Relaxed surfaces of GaP3Al2 (P3m1)

Miller indices refer to the conventional cell with roughly a = 3.9 Å, c = 9.5 Å. A slab's termination, or an adsorbate's site, needn't be the most stable one. Unless it was free, the lattice is the bulk crystal's, which may come from another functional.

A (11-20) slab (12 Al, 6 Ga and 18 P atoms), relaxed in r2SCAN:
36
Lattice="6.7021 0 0 0 9.4701 0 0 0 23.6137" pbc="T T F"
P 3.313 2.387 6.788
P 5.551 5.548 6.789
P 1.079 8.72 6.795
Ga 3.111 0.17 7.408
Al 5.34 3.327 7.404
Al 0.871 6.491 7.402
Al 2.314 3.096 8.808
Al 4.551 6.256 8.806
Ga 0.074 9.414 8.831
P 0.079 2.31 8.924
P 2.314 5.471 8.921
P 4.547 8.623 8.928
P 3.408 2.329 10.802
P 5.643 5.484 10.801
P 1.176 8.638 10.813
Al 5.654 3.104 10.874
Al 1.186 6.263 10.876
Ga 3.415 9.426 10.875
Al 2.303 3.104 12.74
Al 4.537 6.263 12.738
Ga 0.064 9.426 12.739
P 0.057 2.329 12.812
P 2.292 5.484 12.812
P 4.527 8.638 12.8
P 3.43 2.31 14.69
P 5.665 5.471 14.693
P 1.196 8.623 14.686
Al 5.665 3.096 14.805
Al 1.2 6.256 14.808
Ga 3.425 9.414 14.783
Ga 6.462 0.17 16.206
Al 1.989 3.327 16.21
Al 4.222 6.491 16.211
P 6.664 2.387 16.826
P 2.2 5.548 16.825
P 4.43 8.72 16.819

A (01-14) slab (12 Al, 6 Ga and 18 P atoms), relaxed in r2SCAN with the first 12 atoms held:
36
Lattice="3.8695 0 0 0 16.4121 0 0 0 23.6138" pbc="T T F"
P 0 1.37 10.837
Ga 1.935 2.738 10.838
P 0 6.84 10.839
Al 1.935 8.205 10.843
P 0 12.311 10.838
Al 1.935 13.679 10.837
Al 0 0.004 12.771
P 1.935 4.107 12.771
Ga 0 5.475 12.771
P 1.935 9.577 12.772
Al 0 10.941 12.777
P 1.935 15.048 12.771
P 0 1.249 6.792
P 0 6.716 6.812
P 0 12.203 6.809
Al 1.935 2.367 7.386
Al 1.935 7.83 7.401
Ga 1.935 13.328 7.407
Ga 0 0.046 8.834
Al 0 5.5 8.842
Al 0 10.978 8.839
P 1.935 4.131 8.909
P 1.935 9.605 8.908
P 1.935 15.088 8.918
P 0 1.409 14.696
P 0 6.875 14.699
P 0 12.342 14.702
Al 1.935 2.78 14.772
Ga 1.935 8.239 14.758
Al 1.935 13.716 14.784
Al 0 5.113 16.213
Ga 0 10.577 16.218
Al 0 16.054 16.212
P 1.935 3.998 16.797
P 1.935 9.44 16.811
P 1.935 14.941 16.806

A (01-13) slab (10 Al, 5 Ga and 15 P atoms), relaxed in r2SCAN with the first 10 atoms held:
30
Lattice="3.8695 0 0 -1.9347 13.8112 0 0 0 24.8546" pbc="T T F"
P 0 7.041 10.8
Al 1.935 8.395 10.991
P 0 12.458 11.566
Ga 0 0.001 11.757
P 1.935 4.062 12.333
Al 0 5.413 12.528
P 1.935 9.48 13.098
Al 0 10.835 13.289
P 0 1.086 13.863
Ga 1.935 2.44 14.055
P 0 7.46 6.866
Ga 1.935 8.456 7.585
P 0 12.94 7.559
Al 0 0.15 8.312
P 1.935 4.522 8.375
Al 0 5.813 8.619
P 1.935 10.062 9.302
Ga 0 11.416 9.36
P 0 1.663 10.091
Al 1.935 3.048 10.109
P 0 6.598 14.636
Al 1.935 7.964 14.922
P 0 11.958 15.413
Al 1.935 13.298 15.636
Ga 0 4.784 15.973
P 1.935 3.565 16.299
Al 0 10.017 16.683
P 1.935 8.826 17.125
Al 1.935 1.53 17.446
P 0 0.384 17.859

A (11-22) slab (12 Al, 6 Ga and 18 P atoms), relaxed in r2SCAN with the first 14 atoms held:
36
Lattice="6.7021 0 0 0 10.2302 0 0 0 24.3881" pbc="T T F"
Al 1.117 5.114 10.254
P 0 0.728 10.552
Al 2.234 1.454 10.849
P 1.117 7.306 11.15
Ga 3.351 8.036 11.448
P 2.234 3.651 11.747
Al 4.468 4.382 12.045
P 3.351 10.226 12.343
Al 5.585 0.722 12.64
P 4.468 6.574 12.941
Ga 0 7.304 13.239
P 5.585 2.92 13.538
Al 1.117 3.65 13.836
P 0 9.494 14.134
P 0.271 1.428 7.018
P 0.838 9.486 7.362
Al 1.961 2.816 7.797
P 2.005 5.13 7.999
Ga 2.946 9.521 8.262
P 3.516 1.457 8.799
Al 4.063 5.712 8.823
Al 5.755 2.103 8.967
P 4.43 8 9.253
Ga 0.033 8.822 9.582
P 5.601 4.325 9.879
Al 2.271 10.109 14.499
P 1.169 5.883 14.683
Ga 3.431 6.624 15.123
P 2.27 2.126 15.259
Al 4.433 2.976 15.754
Al 5.232 9.831 15.936
P 3.236 8.735 16.113
Ga 6.562 4.985 16.399
P 4.323 5.147 16.695
Al 0.567 2.602 16.752
P 5.409 1.427 17.313
